Relaxed structures from a DFT study of an adatom of Bi on free-standing monolayer h-BN

They can include metastable forms and reference structures, such as a clean host or a free molecule. Learned potentials proposed many of the starting structures, and made any amorphous part.

A slab (B81BiN81, charge -2, net moment 1 μB), relaxed in HSE06:
163
Lattice="22.4557 0 0 -11.2278 19.4472 0 0 0 16" pbc="T T F"
B 9.977 -0.001 6.321
B 12.475 0 6.289
B 14.972 0 6.291
B 17.47 -0.001 6.33
N 9.979 1.439 6.337
N 12.475 1.44 6.305
N 14.972 1.44 6.305
N 17.468 1.439 6.342
B 11.225 2.16 6.328
B 13.723 2.161 6.313
B 16.221 2.16 6.328
N 11.227 3.6 6.346
N 13.723 3.6 6.333
N 16.22 3.6 6.34
B 12.475 4.321 6.346
B 14.972 4.321 6.341
N 17.467 5.761 6.346
B -3.74 6.48 6.338
B -1.245 6.479 6.34
B 1.249 6.479 6.345
B 3.742 6.479 6.348
B 16.219 6.481 6.347
N -3.741 7.922 6.32
N -1.246 7.923 6.308
N 1.248 7.923 6.305
N 3.743 7.924 6.307
N 6.237 7.923 6.32
N 8.732 7.923 6.343
N 16.219 7.923 6.344
B -4.99 8.643 6.328
B -2.494 8.642 6.307
B 0.001 8.641 6.297
B 2.496 8.641 6.294
B 4.99 8.641 6.301
B 7.486 8.642 6.322
B 9.981 8.643 6.35
N -4.989 10.084 6.322
N -2.494 10.084 6.294
N 0.001 10.084 6.278
N 2.496 10.084 6.27
N 4.99 10.084 6.276
N 7.485 10.084 6.303
N 9.98 10.084 6.342
B -6.238 10.806 6.343
B -3.743 10.805 6.307
B -1.248 10.803 6.282
B 1.248 10.803 6.268
B 3.743 10.803 6.266
B 6.239 10.803 6.283
B 8.734 10.804 6.32
N -6.237 12.246 6.35
N -3.742 12.245 6.305
N -1.247 12.244 6.275
N 1.248 12.244 6.258
N 3.743 12.244 6.254
N 6.238 12.244 6.273
N 8.733 12.245 6.317
B -4.991 12.968 6.334
B -2.496 12.966 6.291
B 0 12.965 6.266
B 2.496 12.964 6.254
B 4.992 12.965 6.263
B 7.487 12.966 6.297
B 9.982 12.968 6.35
N -4.989 14.406 6.346
N -2.494 14.405 6.294
N 0.001 14.405 6.264
N 2.496 14.405 6.253
N 4.99 14.405 6.263
N 7.485 14.405 6.302
B -3.745 15.128 6.328
B -1.249 15.126 6.282
B 1.247 15.126 6.26
B 3.744 15.126 6.26
B 6.24 15.126 6.287
B 8.735 15.128 6.343
N -3.741 16.565 6.344
N -1.247 16.565 6.288
N 1.248 16.566 6.264
N 3.743 16.566 6.265
N 6.238 16.565 6.296
B -2.498 17.287 6.323
B -0.001 17.287 6.28
B 2.496 17.287 6.268
B 4.992 17.287 6.285
B 7.489 17.287 6.338
N -2.495 18.726 6.338
N 0 18.726 6.29
N 2.496 18.726 6.276
N 4.991 18.726 6.295
N 7.484 1.439 6.413
N 19.963 1.439 6.429
B 8.727 2.158 6.377
B 18.72 2.158 6.383
N -1.245 3.6 6.431
N 6.236 3.6 6.428
N 8.732 3.6 6.379
N 18.715 3.6 6.375
B -2.489 4.317 6.386
B 0.006 4.316 6.419
B 2.495 4.317 6.432
B 4.985 4.316 6.419
B 7.48 4.317 6.392
B 9.978 4.319 6.364
B 17.469 4.319 6.353
N -2.493 5.761 6.35
N 0.001 5.762 6.36
N 2.495 5.764 6.367
N 4.99 5.762 6.367
N 7.484 5.761 6.366
N 9.98 5.761 6.365
N 12.475 5.761 6.361
N 14.971 5.761 6.352
B 6.236 6.479 6.352
B 8.731 6.48 6.359
B 11.227 6.481 6.363
B 13.723 6.482 6.359
N 11.228 7.923 6.364
N 13.723 7.923 6.365
B 12.476 8.644 6.366
B 14.971 8.644 6.355
N 12.476 10.085 6.368
N 14.971 10.085 6.357
B 11.229 10.806 6.359
B 13.723 10.807 6.37
N 11.228 12.246 6.366
N 13.723 12.246 6.385
B -7.486 12.972 6.385
B 12.477 12.971 6.394
N -7.485 14.407 6.418
N 9.98 14.406 6.363
N 12.476 14.407 6.428
B -6.239 15.133 6.4
B 11.23 15.133 6.417
N -6.235 16.566 6.434
N 8.732 16.565 6.362
B -4.994 17.289 6.406
B 9.985 17.289 6.429
N -4.989 18.725 6.432
N 7.486 18.726 6.353
B -3.75 19.445 6.395
B 8.741 19.445 6.415
B -1.236 2.154 6.484
B 6.227 2.154 6.47
N 1.249 3.603 6.459
N 3.742 3.603 6.455
B -8.732 15.139 6.472
N 11.226 16.566 6.453
N 9.979 18.725 6.457
N 0 1.44 6.574
N 4.99 1.44 6.556
B 1.262 2.154 6.573
B 3.729 2.153 6.565
N -8.732 16.566 6.556
B -9.981 17.302 6.564
B -7.484 17.302 6.553
B -11.214 19.438 6.572
B -6.25 19.438 6.552
N 2.496 1.454 6.672
N -9.992 18.72 6.671
N -7.473 18.72 6.658
B 2.497 -0.001 7.014
Bi -8.718 19.438 9.747

A slab (B81BiN81, charge +1, net moment 2 μB), relaxed in HSE06:
163
Lattice="22.4557 0 0 -11.2278 19.4472 0 0 0 16" pbc="T T F"
B 9.99 0.001 6.61
B 12.483 0.001 6.592
B 14.976 0.001 6.592
B 17.469 0.001 6.608
N 9.987 1.442 6.608
N 12.482 1.441 6.588
N 14.977 1.441 6.588
N 17.472 1.442 6.607
B 8.747 2.164 6.624
B 11.237 2.163 6.593
B 13.729 2.162 6.584
B 16.221 2.163 6.593
B 18.712 2.164 6.623
N 8.741 3.602 6.617
N 11.235 3.602 6.587
N 13.729 3.602 6.579
N 16.224 3.602 6.588
N 18.718 3.602 6.618
B -2.498 4.327 6.635
B 7.501 4.327 6.634
B 9.992 4.324 6.595
B 12.483 4.323 6.578
B 14.975 4.323 6.579
B 17.467 4.324 6.596
N -2.49 5.763 6.62
N 7.493 5.763 6.618
N 9.988 5.763 6.587
N 12.482 5.763 6.573
N 14.976 5.763 6.574
N 17.471 5.763 6.59
B -3.741 6.485 6.598
B -1.248 6.487 6.628
B 6.25 6.487 6.626
B 8.744 6.485 6.595
B 11.237 6.484 6.575
B 13.729 6.483 6.57
B 16.222 6.484 6.578
N -3.737 7.923 6.59
N -1.242 7.923 6.613
N 1.253 7.921 6.633
N 3.749 7.921 6.631
N 6.245 7.923 6.609
N 8.74 7.923 6.585
N 11.235 7.923 6.571
N 13.729 7.923 6.567
N 16.224 7.923 6.574
B -4.986 8.644 6.58
B -2.492 8.645 6.597
B 0.004 8.645 6.616
B 2.501 8.645 6.624
B 4.999 8.645 6.612
B 7.495 8.645 6.592
B 9.989 8.644 6.575
B 12.483 8.643 6.567
B 14.976 8.643 6.569
N -4.984 10.083 6.579
N -2.489 10.083 6.592
N 0.006 10.083 6.605
N 2.501 10.082 6.609
N 4.997 10.083 6.6
N 7.492 10.083 6.586
N 9.987 10.083 6.574
N 12.482 10.083 6.569
N 14.977 10.083 6.571
B -6.232 10.802 6.576
B -3.737 10.803 6.585
B -1.242 10.804 6.596
B 1.253 10.805 6.603
B 3.75 10.805 6.601
B 6.245 10.804 6.59
B 8.74 10.803 6.579
B 11.235 10.802 6.572
B 13.729 10.801 6.572
N -6.232 12.244 6.584
N -3.737 12.244 6.589
N -1.242 12.244 6.595
N 1.254 12.244 6.598
N 3.749 12.244 6.595
N 6.245 12.244 6.588
N 8.74 12.244 6.582
N 11.235 12.244 6.58
N 13.729 12.243 6.582
B -7.479 12.959 6.59
B -4.984 12.961 6.591
B -2.489 12.964 6.593
B 0.006 12.965 6.596
B 2.501 12.965 6.595
B 4.997 12.965 6.591
B 7.492 12.963 6.587
B 9.987 12.961 6.586
B 12.482 12.959 6.588
N -7.479 14.404 6.611
N -4.985 14.404 6.605
N -2.49 14.405 6.6
N 0.006 14.405 6.597
N 2.501 14.405 6.594
N 4.997 14.405 6.593
N 7.493 14.406 6.594
N 9.987 14.405 6.6
N 12.482 14.404 6.609
B -8.726 15.115 6.627
B -6.23 15.118 6.62
B -3.736 15.122 6.609
B -1.241 15.125 6.6
B 1.254 15.126 6.595
B 3.749 15.125 6.593
B 6.244 15.125 6.596
B 8.738 15.122 6.604
B 11.233 15.118 6.616
N -3.738 16.567 6.626
N -1.243 16.567 6.606
N 1.253 16.567 6.596
N 3.75 16.567 6.594
N 6.246 16.567 6.602
N 8.741 16.567 6.621
N 11.235 16.565 6.648
B -2.487 17.285 6.619
B 0.007 17.286 6.6
B 2.501 17.287 6.593
B 4.996 17.286 6.598
B 7.49 17.285 6.615
B 9.984 17.281 6.648
N -2.49 18.728 6.627
N 0.006 18.728 6.6
N 2.501 18.728 6.592
N 4.997 18.728 6.598
N 7.493 18.728 6.624
B 7.498 0 6.654
B 19.961 0 6.651
N 7.492 1.442 6.655
N 19.966 1.442 6.653
B 6.26 2.167 6.692
B 21.199 2.167 6.69
N -1.243 3.602 6.677
N 6.246 3.602 6.677
B -0.007 4.332 6.694
B 2.501 4.334 6.74
B 5.01 4.332 6.693
N 0.005 5.762 6.659
N 2.501 5.76 6.688
N 4.998 5.762 6.658
B 1.25 6.488 6.659
B 3.752 6.488 6.658
N -8.726 16.564 6.67
N -6.232 16.565 6.651
B -7.477 17.269 6.687
B -4.981 17.281 6.652
B 12.479 17.269 6.685
N -4.986 18.728 6.682
N 9.989 18.728 6.679
B -6.221 19.441 6.736
B 11.223 19.441 6.733
N 0.004 1.442 6.761
N 4.998 1.442 6.763
B 1.216 2.182 6.832
B 3.787 2.183 6.832
N 1.252 3.602 6.764
N 3.751 3.602 6.764
N -9.974 18.725 6.758
N -7.479 18.724 6.76
B -8.727 19.403 6.829
N 2.501 1.44 7.055
Bi 2.501 1.438 9.433

A slab (B81BiN81, net moment 3 μB), relaxed in HSE06:
163
Lattice="22.4557 0 0 -11.2278 19.4472 0 0 0 16" pbc="T T F"
B 12.475 0.005 0.045
B -0.001 8.648 0.047
B 2.495 8.648 0.045
B 4.99 8.648 0.049
N -2.496 10.088 0.041
N -0.001 10.088 0.03
N 2.495 10.088 0.027
N 4.99 10.088 0.034
N 7.485 10.088 0.048
B -3.743 10.809 0.047
B -1.248 10.809 0.03
B 1.247 10.809 0.022
B 3.742 10.809 0.024
B 6.237 10.809 0.037
N -3.743 12.249 0.044
N -1.248 12.249 0.023
N 1.247 12.249 0.011
N 3.742 12.249 0.015
N 6.237 12.249 0.033
B -2.496 12.969 0.034
B -0.001 12.969 0.015
B 2.495 12.969 0.011
B 4.99 12.969 0.023
B 7.485 12.97 0.047
N -2.496 14.41 0.036
N -0.001 14.41 0.015
N 2.495 14.41 0.01
N 4.99 14.41 0.025
B -1.248 15.13 0.028
B 1.247 15.13 0.014
B 3.742 15.13 0.019
B 6.237 15.13 0.042
N -1.248 16.571 0.036
N 1.247 16.571 0.021
N 3.742 16.571 0.027
B -0.001 17.291 0.032
B 2.495 17.291 0.028
B 4.99 17.291 0.044
N -0.001 18.732 0.043
N 2.495 18.732 0.039
B -0.001 0.005 0.121
B 2.494 0.005 0.122
B 4.99 0.005 0.107
B 7.485 0.005 0.082
B 9.98 0.005 0.057
B 14.97 0.005 0.051
B 17.465 0.005 0.073
B 19.96 0.005 0.101
N -0.001 1.445 0.123
N 2.495 1.445 0.124
N 4.99 1.445 0.11
N 7.485 1.445 0.087
N 9.98 1.445 0.065
N 12.475 1.445 0.054
N 14.97 1.445 0.06
N 17.465 1.445 0.08
N 19.96 1.445 0.105
B -1.248 2.166 0.113
B 1.247 2.166 0.122
B 3.742 2.166 0.115
B 6.237 2.166 0.098
B 8.732 2.165 0.077
B 11.227 2.165 0.062
B 13.722 2.165 0.059
B 16.217 2.165 0.071
B 18.712 2.165 0.092
N -1.248 3.606 0.106
N 1.247 3.606 0.113
N 3.742 3.606 0.108
N 6.237 3.606 0.094
N 8.732 3.606 0.078
N 11.227 3.606 0.066
N 13.722 3.606 0.065
N 16.217 3.606 0.074
N 18.712 3.606 0.09
B -2.496 4.326 0.093
B -0.001 4.326 0.103
B 2.494 4.326 0.104
B 4.99 4.326 0.095
B 7.485 4.326 0.083
B 9.98 4.326 0.071
B 12.475 4.326 0.066
B 14.97 4.326 0.069
B 17.465 4.326 0.08
N -2.496 5.767 0.081
N -0.001 5.767 0.086
N 2.494 5.767 0.086
N 4.99 5.767 0.082
N 7.485 5.767 0.075
N 9.98 5.767 0.069
N 12.475 5.767 0.067
N 14.97 5.767 0.069
N 17.465 5.767 0.074
B -3.743 6.487 0.072
B -1.248 6.487 0.075
B 1.247 6.487 0.076
B 3.742 6.487 0.075
B 6.237 6.487 0.072
B 8.732 6.487 0.069
B 11.227 6.487 0.067
B 13.722 6.487 0.067
B 16.217 6.487 0.069
N -3.743 7.928 0.062
N -1.248 7.928 0.058
N 1.247 7.928 0.055
N 3.742 7.928 0.055
N 6.237 7.928 0.058
N 8.732 7.928 0.062
N 11.227 7.928 0.066
N 13.722 7.928 0.067
N 16.217 7.928 0.065
B -4.991 8.648 0.06
B -2.496 8.648 0.053
B 7.485 8.648 0.055
B 9.98 8.648 0.063
B 12.475 8.648 0.067
B 14.97 8.648 0.066
N -4.991 10.088 0.056
N 9.98 10.088 0.061
N 12.475 10.088 0.069
N 14.97 10.088 0.066
B -6.238 10.809 0.062
B 8.732 10.809 0.054
B 11.227 10.809 0.068
B 13.722 10.809 0.071
N -6.238 12.249 0.066
N 8.732 12.249 0.056
N 11.227 12.249 0.074
N 13.722 12.249 0.077
B -7.486 12.969 0.077
B -4.991 12.969 0.058
B 9.98 12.969 0.07
B 12.475 12.969 0.082
N -7.486 14.41 0.088
N -4.991 14.41 0.065
N 7.485 14.41 0.052
N 9.98 14.41 0.08
N 12.475 14.41 0.093
B -8.733 15.13 0.098
B -6.238 15.13 0.083
B -3.743 15.13 0.055
B 8.732 15.13 0.072
B 11.227 15.13 0.094
N -8.733 16.571 0.11
N -6.238 16.571 0.093
N -3.743 16.571 0.064
N 6.237 16.571 0.052
N 8.732 16.571 0.084
N 11.227 16.571 0.107
B -9.981 17.291 0.115
B -7.486 17.291 0.107
B -4.991 17.291 0.084
B -2.496 17.291 0.055
B 7.485 17.291 0.073
B 9.98 17.291 0.102
N -9.981 18.732 0.123
N -7.486 18.732 0.114
N -4.991 18.732 0.092
N -2.496 18.732 0.064
N 4.99 18.732 0.055
N 7.485 18.732 0.084
N 9.98 18.732 0.111
Bi -8.582 18.648 4.396

A slab (B81BiN81, net moment 1 μB), relaxed in HSE06:
163
Lattice="22.4557 0 0 -11.2278 19.4472 0 0 0 16" pbc="T T F"
N 6.237 7.923 6.547
B 4.99 8.643 6.547
B 7.485 8.643 6.549
N 4.99 10.084 6.544
N 7.485 10.084 6.548
B 3.742 10.804 6.547
B 6.237 10.804 6.546
N 3.742 12.245 6.547
N 6.237 12.244 6.547
B 4.99 12.965 6.548
B 2.497 0.001 6.629
B 4.99 0.001 6.583
B 7.485 0 6.566
B 9.98 0 6.56
B 12.475 0 6.56
B 14.969 0 6.572
B 17.462 0.001 6.615
N 2.495 1.441 6.614
N 4.99 1.441 6.577
N 7.485 1.441 6.562
N 9.98 1.441 6.559
N 12.475 1.441 6.562
N 14.97 1.441 6.577
N 17.465 1.441 6.618
B 1.249 2.163 6.618
B 3.743 2.161 6.587
B 6.237 2.161 6.566
B 8.732 2.161 6.559
B 11.227 2.161 6.56
B 13.722 2.161 6.57
B 16.216 2.161 6.595
B 18.71 2.163 6.637
N -1.248 3.601 6.616
N 1.248 3.602 6.587
N 3.743 3.602 6.571
N 6.238 3.601 6.56
N 8.732 3.601 6.557
N 11.227 3.601 6.561
N 13.722 3.601 6.572
N 16.217 3.601 6.59
N 18.712 3.601 6.611
B -2.495 4.322 6.608
B 0.001 4.322 6.594
B 2.495 4.322 6.572
B 4.99 4.322 6.561
B 7.485 4.322 6.556
B 9.98 4.322 6.559
B 12.475 4.322 6.567
B 14.97 4.322 6.58
B 17.464 4.322 6.596
N -2.495 5.762 6.592
N 0 5.762 6.579
N 2.495 5.763 6.562
N 4.99 5.762 6.553
N 7.485 5.762 6.553
N 9.98 5.762 6.558
N 12.475 5.762 6.568
N 14.97 5.762 6.579
N 17.465 5.762 6.589
B -3.743 6.482 6.589
B -1.248 6.482 6.583
B 1.247 6.482 6.567
B 3.742 6.483 6.555
B 6.237 6.482 6.55
B 8.732 6.482 6.555
B 11.227 6.482 6.563
B 13.722 6.482 6.574
B 16.217 6.482 6.584
N -3.743 7.923 6.585
N -1.248 7.923 6.577
N 1.247 7.923 6.562
N 3.742 7.923 6.55
N 8.732 7.923 6.553
N 11.227 7.923 6.564
N 13.722 7.923 6.575
N 16.218 7.923 6.583
B -4.991 8.643 6.585
B -2.495 8.643 6.581
B 0 8.643 6.569
B 2.495 8.643 6.555
B 9.98 8.643 6.56
B 12.475 8.643 6.571
B 14.97 8.643 6.58
N -4.991 10.084 6.585
N -2.496 10.084 6.58
N 0 10.084 6.567
N 2.495 10.084 6.552
N 9.98 10.084 6.562
N 12.475 10.084 6.575
N 14.97 10.084 6.582
B -6.238 10.804 6.585
B -3.743 10.804 6.583
B -1.248 10.804 6.573
B 1.247 10.804 6.559
B 8.732 10.804 6.557
B 11.227 10.804 6.573
B 13.722 10.804 6.582
N -6.238 12.245 6.587
N -3.743 12.245 6.582
N -1.248 12.245 6.572
N 1.247 12.245 6.558
N 8.732 12.244 6.564
N 11.227 12.244 6.584
N 13.722 12.244 6.588
B -7.486 12.965 6.591
B -4.991 12.965 6.585
B -2.496 12.965 6.576
B 0 12.965 6.564
B 2.495 12.965 6.552
B 7.485 12.964 6.558
B 9.98 12.964 6.585
B 12.475 12.964 6.594
N -7.486 14.406 6.597
N -4.991 14.406 6.584
N -2.496 14.405 6.574
N 0 14.405 6.562
N 2.495 14.406 6.553
N 4.99 14.406 6.553
N 7.485 14.405 6.568
N 9.98 14.405 6.611
N 12.475 14.405 6.611
B -8.733 15.125 6.612
B -6.238 15.126 6.591
B -3.743 15.126 6.578
B -1.248 15.126 6.567
B 1.247 15.126 6.557
B 3.742 15.126 6.555
B 6.237 15.125 6.568
B 8.731 15.122 6.604
B 11.227 15.122 6.637
N -8.734 16.567 6.624
N -6.238 16.566 6.59
N -3.743 16.566 6.574
N -1.248 16.566 6.564
N 1.247 16.566 6.557
N 3.743 16.566 6.559
N 6.238 16.566 6.585
N 8.73 16.564 6.64
B -7.485 17.287 6.605
B -4.991 17.287 6.579
B -2.495 17.287 6.567
B 0 17.286 6.559
B 2.495 17.286 6.558
B 4.989 17.286 6.575
B 7.483 17.284 6.633
N -7.485 18.727 6.6
N -4.99 18.727 6.574
N -2.495 18.727 6.563
N 0 18.727 6.558
N 2.495 18.727 6.561
N 4.99 18.727 6.58
N 0.001 1.445 6.66
N 19.96 1.44 6.687
B -1.245 2.164 6.661
N 11.227 16.565 6.693
B -9.978 17.287 6.672
N -9.977 18.727 6.679
N 7.484 18.726 6.654
B 0.02 0.015 6.794
B 19.94 0.009 6.758
B 9.975 17.263 6.769
N 9.98 18.726 6.913
Bi 10.062 18.722 9.456

A slab (B81BiN81, charge -1, net moment 2 μB), relaxed in HSE06:
163
Lattice="22.4557 0 0 -11.2278 19.4472 0 0 0 16" pbc="T T F"
N 2.492 1.435 6.028
N 4.991 1.435 6.032
N 3.741 3.599 6.023
B 2.496 0.003 6.065
B 4.987 0.003 6.071
N -0.002 1.436 6.073
N 7.484 1.436 6.084
N 9.979 1.435 6.12
N 12.474 1.436 6.138
N 14.969 1.436 6.141
N 17.464 1.435 6.13
N 19.959 1.435 6.108
B -1.243 2.155 6.096
B 1.254 2.155 6.062
B 3.741 2.156 6.095
B 6.229 2.155 6.068
B 8.726 2.155 6.104
B 11.224 2.155 6.129
B 13.721 2.155 6.139
B 16.218 2.155 6.136
B 18.715 2.155 6.121
N -1.248 3.596 6.093
N 1.247 3.597 6.058
N 6.236 3.597 6.06
N 8.731 3.596 6.096
N 11.226 3.596 6.121
N 13.722 3.596 6.133
N 16.217 3.596 6.132
N 18.712 3.596 6.118
B -2.491 4.315 6.11
B 0.006 4.313 6.085
B 2.499 4.312 6.058
B 4.984 4.312 6.058
B 7.477 4.313 6.085
B 9.974 4.315 6.11
B 12.472 4.316 6.126
B 14.969 4.316 6.132
B 17.467 4.316 6.126
N -2.495 5.757 6.11
N 0 5.758 6.089
N 2.494 5.758 6.064
N 4.989 5.758 6.062
N 7.483 5.758 6.083
N 9.978 5.757 6.104
N 12.474 5.757 6.12
N 14.969 5.757 6.127
N 17.465 5.757 6.124
B -3.741 6.476 6.12
B -1.244 6.475 6.106
B 1.25 6.474 6.087
B 3.741 6.473 6.075
B 6.233 6.474 6.081
B 8.727 6.475 6.097
B 11.224 6.476 6.112
B 13.721 6.477 6.123
B 16.218 6.477 6.126
N -3.743 7.918 6.121
N -1.248 7.918 6.111
N 1.247 7.919 6.097
N 3.741 7.919 6.086
N 6.236 7.919 6.087
N 8.731 7.918 6.097
N 11.226 7.918 6.109
N 13.722 7.918 6.119
N 16.217 7.918 6.124
B -2.494 8.638 6.121
B 0.001 8.637 6.111
B 2.495 8.636 6.099
B 4.988 8.636 6.094
B 7.482 8.637 6.097
B 9.977 8.638 6.105
B 12.473 8.638 6.114
B 14.969 8.639 6.122
B 17.466 8.638 6.125
N -4.991 10.079 6.125
N -2.496 10.079 6.125
N -0.001 10.08 6.119
N 2.494 10.08 6.11
N 4.989 10.08 6.103
N 7.484 10.08 6.101
N 9.979 10.079 6.104
N 12.474 10.079 6.112
N 14.969 10.08 6.12
B -3.743 10.8 6.129
B -1.247 10.799 6.128
B 1.247 10.799 6.121
B 3.741 10.798 6.113
B 6.236 10.799 6.107
B 8.73 10.799 6.106
B 11.226 10.8 6.109
B 13.721 10.801 6.116
B 16.217 10.801 6.124
N -6.239 12.241 6.122
N -3.743 12.24 6.13
N -1.248 12.24 6.134
N 1.247 12.24 6.13
N 3.741 12.241 6.122
N 6.236 12.241 6.114
N 8.731 12.24 6.109
N 11.226 12.241 6.108
N 13.722 12.241 6.113
B -7.486 12.964 6.117
B -4.991 12.963 6.127
B -2.496 12.962 6.135
B -0.001 12.961 6.137
B 2.494 12.96 6.132
B 4.989 12.96 6.124
B 7.484 12.961 6.115
B 9.979 12.962 6.11
B 12.474 12.963 6.111
N -7.486 14.402 6.111
N -4.991 14.402 6.123
N -2.496 14.401 6.136
N -0.001 14.401 6.142
N 2.494 14.401 6.14
N 4.989 14.401 6.131
N 7.484 14.401 6.119
N 9.979 14.401 6.11
N 12.474 14.402 6.106
B -8.734 15.126 6.106
B -6.239 15.126 6.115
B -3.744 15.124 6.129
B -1.249 15.122 6.141
B 1.246 15.121 6.145
B 3.741 15.121 6.139
B 6.237 15.121 6.128
B 8.732 15.122 6.116
B 11.227 15.124 6.107
N -8.734 16.562 6.093
N -6.239 16.562 6.102
N -3.743 16.562 6.121
N -1.248 16.562 6.139
N 1.247 16.561 6.147
N 3.741 16.561 6.143
N 6.236 16.561 6.131
N 8.731 16.562 6.115
N 11.226 16.562 6.1
B -9.98 17.287 6.093
B -7.486 17.29 6.093
B -4.993 17.287 6.108
B -2.498 17.284 6.129
B -0.002 17.283 6.144
B 2.494 17.282 6.148
B 4.989 17.282 6.14
B 7.485 17.283 6.125
B 9.981 17.284 6.107
N -9.982 18.722 6.073
N -7.486 18.723 6.066
N -4.991 18.722 6.086
N -2.496 18.722 6.119
N -0.001 18.722 6.14
N 2.494 18.722 6.147
N 4.989 18.722 6.14
N 7.484 18.722 6.123
N 9.978 18.722 6.1
B -11.225 19.445 6.087
B -3.748 19.445 6.102
B -1.252 19.443 6.129
B 1.245 19.442 6.144
B 3.741 19.442 6.144
B 6.238 19.442 6.133
B 8.734 19.443 6.113
Bi 3.722 2.148 9.977

A slab (B81BiN81, charge +1, net moment 2 μB), relaxed in rev-vdW-DF2:
163
Lattice="22.5838 0 0 -11.2919 19.5581 0 0 0 16" pbc="T T F"
N 10.037 5.795 6.548
B 5.027 0.003 6.64
B 7.531 0.002 6.593
B 10.037 0.001 6.577
B 12.543 0.002 6.594
B 15.048 0.003 6.643
N 7.529 1.45 6.584
N 10.037 1.449 6.568
N 12.546 1.45 6.584
N 15.054 1.45 6.632
N 5.02 1.45 6.63
B 6.279 2.176 6.597
B 8.784 2.175 6.568
B 11.29 2.175 6.568
B 13.796 2.176 6.598
N 3.766 3.623 6.63
N 6.275 3.623 6.585
N 8.783 3.622 6.558
N 11.292 3.622 6.558
N 13.8 3.623 6.584
N 16.309 3.623 6.63
B 5.024 4.349 6.597
B 7.531 4.348 6.564
B 10.037 4.347 6.552
B 12.544 4.348 6.564
B 15.051 4.349 6.597
B 2.516 4.352 6.64
B 17.559 4.351 6.639
N -2.51 5.793 6.641
N 0 5.793 6.642
N 2.511 5.795 6.616
N 5.02 5.795 6.584
N 7.529 5.795 6.558
N 12.546 5.795 6.557
N 15.055 5.795 6.582
N 17.564 5.795 6.615
B -3.766 6.521 6.617
B -1.255 6.522 6.63
B 1.257 6.522 6.618
B 3.767 6.521 6.593
B 6.276 6.52 6.568
B 8.783 6.519 6.552
B 11.291 6.519 6.552
B 13.799 6.52 6.566
B 16.307 6.521 6.591
N -3.764 7.967 6.598
N -1.255 7.966 6.606
N 1.255 7.967 6.6
N 3.765 7.968 6.584
N 6.274 7.968 6.568
N 8.783 7.968 6.558
N 11.292 7.968 6.557
N 13.801 7.968 6.566
N 16.31 7.968 6.582
B -5.02 8.693 6.587
B -2.51 8.693 6.596
B 0.001 8.693 6.597
B 2.511 8.693 6.588
B 5.02 8.692 6.577
B 7.529 8.69 6.568
B 10.037 8.69 6.564
B 12.546 8.69 6.566
B 15.055 8.692 6.575
N -5.019 10.141 6.584
N -2.51 10.14 6.586
N 0 10.14 6.587
N 2.51 10.141 6.585
N 5.019 10.141 6.584
N 7.528 10.14 6.584
N 10.037 10.14 6.584
N 12.546 10.14 6.583
N 15.055 10.141 6.582
B -6.274 10.864 6.587
B -3.764 10.865 6.584
B -1.255 10.866 6.584
B 1.255 10.865 6.586
B 3.764 10.864 6.589
B 6.273 10.862 6.594
B 8.782 10.86 6.598
B 11.292 10.86 6.597
B 13.801 10.862 6.591
N -6.275 12.315 6.598
N -3.765 12.315 6.586
N -1.255 12.314 6.582
N 1.255 12.315 6.588
N 3.765 12.315 6.601
N 6.274 12.313 6.618
N 8.783 12.312 6.632
N 11.292 12.312 6.63
N 13.8 12.313 6.615
B -7.527 13.036 6.617
B -5.018 13.038 6.596
B -2.509 13.039 6.584
B 0 13.039 6.585
B 2.509 13.038 6.599
B 5.018 13.035 6.621
B 7.527 13.03 6.643
B 12.548 13.031 6.64
N -7.53 14.488 6.642
N -5.02 14.488 6.606
N -2.51 14.488 6.587
N 0.001 14.488 6.588
N 2.511 14.488 6.609
N 5.021 14.488 6.646
B -6.271 15.211 6.63
B -3.763 15.212 6.597
B -1.255 15.212 6.586
B 1.254 15.212 6.599
B 3.762 15.211 6.633
N -6.275 16.662 6.642
N -3.765 16.662 6.6
N -1.255 16.661 6.585
N 1.255 16.662 6.601
N 3.765 16.662 6.646
B -5.015 17.386 6.618
B -2.508 17.386 6.588
B -0.001 17.386 6.589
B 2.506 17.386 6.621
N -5.018 18.835 6.616
N -2.509 18.835 6.584
N 0 18.835 6.584
N 2.509 18.835 6.618
B 2.526 0.007 6.718
B 17.548 0.006 6.722
N 2.512 1.45 6.702
N 17.563 1.45 6.706
B 1.269 2.184 6.718
B 3.774 2.179 6.652
B 16.301 2.179 6.654
B 18.806 2.184 6.72
N -1.255 3.62 6.711
N 1.257 3.622 6.679
N 18.818 3.622 6.679
B -2.513 4.352 6.677
B 0.004 4.352 6.677
B 10.037 13.028 6.654
N 7.528 14.485 6.684
N 10.037 14.485 6.706
N 12.546 14.486 6.679
B -8.78 15.206 6.677
B 6.27 15.206 6.681
B 8.78 15.194 6.723
B 11.294 15.194 6.72
N -8.784 16.662 6.711
N 6.275 16.662 6.715
B -7.521 17.385 6.677
B 5.012 17.385 6.681
N -7.526 18.835 6.679
N 5.017 18.835 6.684
N 0.003 1.451 6.79
N 20.072 1.451 6.79
B -1.255 2.186 6.766
N 8.782 16.657 6.793
N 11.292 16.657 6.79
B -10.026 17.379 6.765
B 7.517 17.378 6.768
N -10.034 18.835 6.79
N 7.525 18.835 6.792
B 0.039 0.022 6.855
B 20.036 0.022 6.856
B 10.037 17.34 6.857
N 10.037 18.834 7.059
Bi 10.038 18.836 9.452
